Relaxed crystal structures

Rb3BAs2 (C2/c), relaxed in r2SCAN+rVV10:
{"group": "C2/c", "cell": {"a": 9.693, "b": 9.358, "c": 9.624, "beta": 111.31}, "sites": [["Rb", "4e", 0, 0.1507, 0.25], ["Rb", "8f", 0.206, 0.4472, 0.9831], ["B", "4e", 0, 0.7831, 0.25], ["As", "8f", 0.1257, 0.2204, 0.6419]]}

Rb4CdAs2 (R-3m), relaxed in r2SCAN+rVV10:
{"group": "R-3m", "cell": {"a": 5.998, "c": 28.314}, "sites": [["Rb", "6c", 0, 0, 0.2083], ["Rb", "6c", 0, 0, 0.3871], ["Cd", "3a", 0, 0, 0], ["As", "6c", 0, 0, 0.0875]]}

RbAs (P21/c), relaxed in r2SCAN+rVV10:
{"group": "P2_1/c", "cell": {"a": 6.893, "b": 6.524, "c": 12.966, "beta": 113.58}, "sites": [["Rb", "4e", 0.2434, 0.6698, 0.0259], ["Rb", "4e", 0.2044, 0.401, 0.336], ["As", "4e", 0.3434, 0.9037, 0.28], ["As", "4e", 0.3488, 0.1697, 0.1413]]}
